Relaxed surfaces of PtNFe3 (Pm-3m)

Miller indices refer to the conventional cell with roughly a = 3.9 Å. A slab's termination, or an adsorbate's site, needn't be the most stable one. Unless it was free, the lattice is the bulk crystal's, which may come from another functional.

A (100) slab (9 Fe, 3 N and 3 Pt atoms, net moment 28.1 μB), relaxed in r2SCAN with the first 5 atoms held:
15
Lattice="3.8465 0 0 0 3.8465 0 0 0 23.8363" pbc="T T F"
Pt 0 0 10.957
Fe 1.923 1.923 10.957
Fe 1.923 0 12.88
Fe 0 1.923 12.88
N 1.923 1.923 12.88
Fe 1.923 1.923 6.988
Pt 0 0 7.211
N 1.923 1.923 9.033
Fe 1.923 0 9.05
Fe 0 1.923 9.05
Pt 0 0 14.812
Fe 1.923 1.923 14.819
Fe 1.923 0 16.621
Fe 0 1.923 16.621
N 1.923 1.923 16.858

A (111) slab (30 Fe, 10 N and 10 Pt atoms, net moment 92.7 μB), relaxed in r2SCAN:
50
Lattice="5.4398 0 0 0 9.422 0 0 0 25.3239" pbc="T T F"
N 0 0.031 7.128
Fe 1.335 0.809 8.1
Fe 4.105 0.809 8.1
Fe 2.72 3.228 8.217
Fe 0 7.959 8.165
Pt 0 3.182 8.329
Fe 1.465 5.43 8.306
Fe 3.975 5.43 8.306
Pt 2.72 7.827 8.326
N 2.72 1.557 9.224
N 0 6.319 9.223
Pt 0 0.006 10.408
Fe 2.72 0.035 10.431
Fe 0 4.732 10.444
Fe 1.337 7.07 10.434
Fe 4.103 7.07 10.434
Fe 1.377 2.32 10.458
Fe 4.063 2.32 10.458
Pt 2.72 4.693 10.475
N 2.72 7.857 11.53
N 0 3.136 11.561
Fe 1.352 8.618 12.648
Fe 4.088 8.618 12.648
Fe 0 1.57 12.662
Pt 2.72 1.57 12.662
Fe 1.352 3.945 12.676
Fe 4.088 3.945 12.676
Pt 0 6.281 12.662
Fe 2.72 6.281 12.662
N 0 0.004 13.763
N 2.72 4.706 13.794
Pt 2.72 7.87 14.849
Fe 1.377 0.82 14.866
Fe 4.063 0.82 14.866
Pt 0 3.135 14.916
Fe 2.72 3.106 14.893
Fe 1.337 5.493 14.89
Fe 4.103 5.493 14.89
Fe 0 7.831 14.88
N 2.72 1.584 16.1
N 0 6.244 16.101
Pt 2.72 4.736 16.998
Fe 1.465 7.133 17.018
Fe 3.975 7.133 17.018
Pt 0 9.381 16.995
Fe 2.72 9.334 17.107
Fe 1.335 2.331 17.224
Fe 4.105 2.331 17.224
Fe 0 4.604 17.159
N 0 3.109 18.196

A (110) slab (24 Fe, 8 N and 8 Pt atoms, net moment 74.4 μB), relaxed in r2SCAN:
40
Lattice="5.4398 0 0 0 7.693 0 0 0 25.0996" pbc="T T F"
Fe 1.031 1.923 7.457
Fe 4.409 5.77 7.457
N 2.725 1.923 8.347
N 2.715 5.77 8.347
Fe 2.72 0 8.453
Fe 2.72 3.847 8.453
Pt 0 0 8.575
Pt 0 3.847 8.575
Fe 4.107 1.923 9.69
Fe 1.333 5.77 9.69
Fe 1.415 1.923 9.84
Fe 4.025 5.77 9.84
N 5.432 1.923 11.149
N 0.008 5.77 11.149
Fe 0 0 11.248
Pt 2.72 0 11.159
Fe 0 3.847 11.248
Pt 2.72 3.847 11.159
Fe 4.074 1.923 12.549
Fe 1.366 5.77 12.549
Fe 1.354 1.923 12.551
Fe 4.086 5.77 12.551
Pt 0 0 13.941
Fe 2.72 0 13.852
Pt 0 3.847 13.941
Fe 2.72 3.847 13.852
N 2.712 1.923 13.951
N 2.728 5.77 13.951
Fe 4.135 1.923 15.26
Fe 1.305 5.77 15.26
Fe 1.387 1.923 15.41
Fe 4.053 5.77 15.41
Pt 2.72 0 16.525
Pt 2.72 3.847 16.525
Fe 0 0 16.646
Fe 0 3.847 16.646
N 0.005 1.923 16.753
N 5.434 5.77 16.753
Fe 3.75 1.923 17.642
Fe 1.689 5.77 17.642

A (310) slab (54 Fe, 18 N and 18 Pt atoms, net moment 168.2 μB), relaxed in r2SCAN:
90
Lattice="7.693 0 0 0 12.1638 0 0 0 25.1674" pbc="T T F"
Fe 1.923 9.614 7.302
Fe 1.923 4.393 7.414
N 1.923 2.478 7.524
N 5.77 2.307 7.64
Fe 3.889 2.598 7.812
Fe 7.651 2.598 7.812
Pt 3.95 8.302 7.894
Pt 7.589 8.302 7.894
Fe 1.923 6.808 8.248
Fe 1.923 0.782 8.415
Fe 5.77 6.495 8.372
Fe 5.77 0.63 8.469
N 1.923 11.039 8.68
Pt 0.037 4.989 8.938
Pt 3.81 4.989 8.938
Fe 3.86 10.852 8.893
N 5.77 10.941 8.863
Fe 7.679 10.852 8.893
Fe 1.923 3.035 9.443
Fe 5.77 3.131 9.398
Fe 1.923 9.227 9.634
Fe 5.77 9.165 9.569
Pt 3.869 1.186 10.114
Pt 7.671 1.186 10.114
N 1.923 7.381 10.245
Fe 0.004 7.339 10.276
Fe 3.843 7.339 10.276
N 5.77 7.356 10.261
Fe 5.77 5.496 10.74
Fe 1.923 11.538 10.661
Fe 1.923 5.515 10.77
Fe 5.77 11.554 10.771
Fe -0.001 3.616 11.305
N 1.923 3.629 11.269
Fe 3.847 3.616 11.305
N 5.77 3.645 11.27
Pt 3.875 9.758 11.423
Pt 7.665 9.758 11.423
Fe 1.923 1.796 11.904
Fe 5.77 1.838 11.987
Fe 1.923 7.925 12.075
Fe 5.77 7.924 12.087
N 1.923 12.146 12.537
Fe 0 0 12.584
Fe 3.847 0 12.584
N 5.77 0.017 12.63
Pt 0 6.082 12.584
Pt 3.847 6.082 12.584
Fe 1.923 4.24 13.081
Fe 5.77 4.239 13.092
Fe 1.923 10.326 13.18
Fe 5.77 10.367 13.263
Pt 0.028 2.406 13.745
Pt 3.818 2.406 13.745
Fe 0.001 8.547 13.863
N 1.923 8.518 13.897
Fe 3.846 8.547 13.863
N 5.77 8.534 13.898
Fe 1.923 0.61 14.396
Fe 5.77 6.649 14.397
Fe 1.923 6.667 14.428
Fe 5.77 0.626 14.506
N 1.923 4.808 14.906
Fe 3.851 4.825 14.891
N 5.77 4.783 14.923
Fe 7.689 4.825 14.891
Pt 0.022 10.977 15.054
Pt 3.824 10.977 15.054
Fe 5.77 2.936 15.534
Fe 1.923 2.999 15.598
Fe 5.77 9.129 15.724
Fe 1.923 9.033 15.769
Pt 3.883 7.175 16.23
Pt 7.656 7.175 16.23
N 1.923 1.222 16.305
Fe 0.014 1.311 16.274
Fe 3.833 1.311 16.274
N 5.77 1.125 16.488
Fe 1.923 11.534 16.698
Fe 1.923 5.668 16.795
Fe 5.77 11.382 16.752
Fe 5.77 5.356 16.919
Pt 0.104 3.861 17.274
Pt 3.743 3.861 17.274
Fe 0.042 9.566 17.355
Fe 3.804 9.566 17.355
N 1.923 9.856 17.527
N 5.77 9.686 17.644
Fe 5.77 7.771 17.754
Fe 5.77 2.55 17.865

A (211) slab (21 Fe, 7 N and 7 Pt atoms, net moment 65.4 μB), relaxed in r2SCAN with the first 12 atoms held:
35
Lattice="5.4398 0 0 0 6.6624 0 0 0 25.2123" pbc="T T F"
Fe 1.36 4.442 11.036
Fe 4.08 4.442 11.036
Fe 0 0 11.821
Pt 2.72 0 11.821
N 2.72 3.331 11.821
Fe 1.36 2.221 12.606
Fe 4.08 2.221 12.606
N 0 1.11 13.391
Pt 0 4.442 13.391
Fe 2.72 4.442 13.391
Fe 1.36 0 14.177
Fe 4.08 0 14.177
Pt 0 0.203 7.257
Fe 2.72 6.388 7.309
Fe 1.273 2.365 8.046
Fe 4.167 2.365 8.046
Fe 0 4.564 8.448
N 2.72 1.18 8.609
Pt 2.72 4.396 8.723
Fe 1.383 0.022 9.471
Fe 4.057 0.022 9.471
N 0 5.566 10.235
Pt 0 2.246 10.292
Fe 2.72 2.195 10.268
Fe 0 2.312 14.932
Pt 2.72 2.257 14.966
N 2.72 5.51 15.022
Fe 1.311 4.466 15.85
Fe 4.129 4.466 15.85
Pt 0 0.048 16.376
Fe 2.72 6.563 16.644
N 0 3.347 16.673
Fe 1.347 2.092 17.195
Fe 4.093 2.092 17.195
N 2.72 1.184 17.974
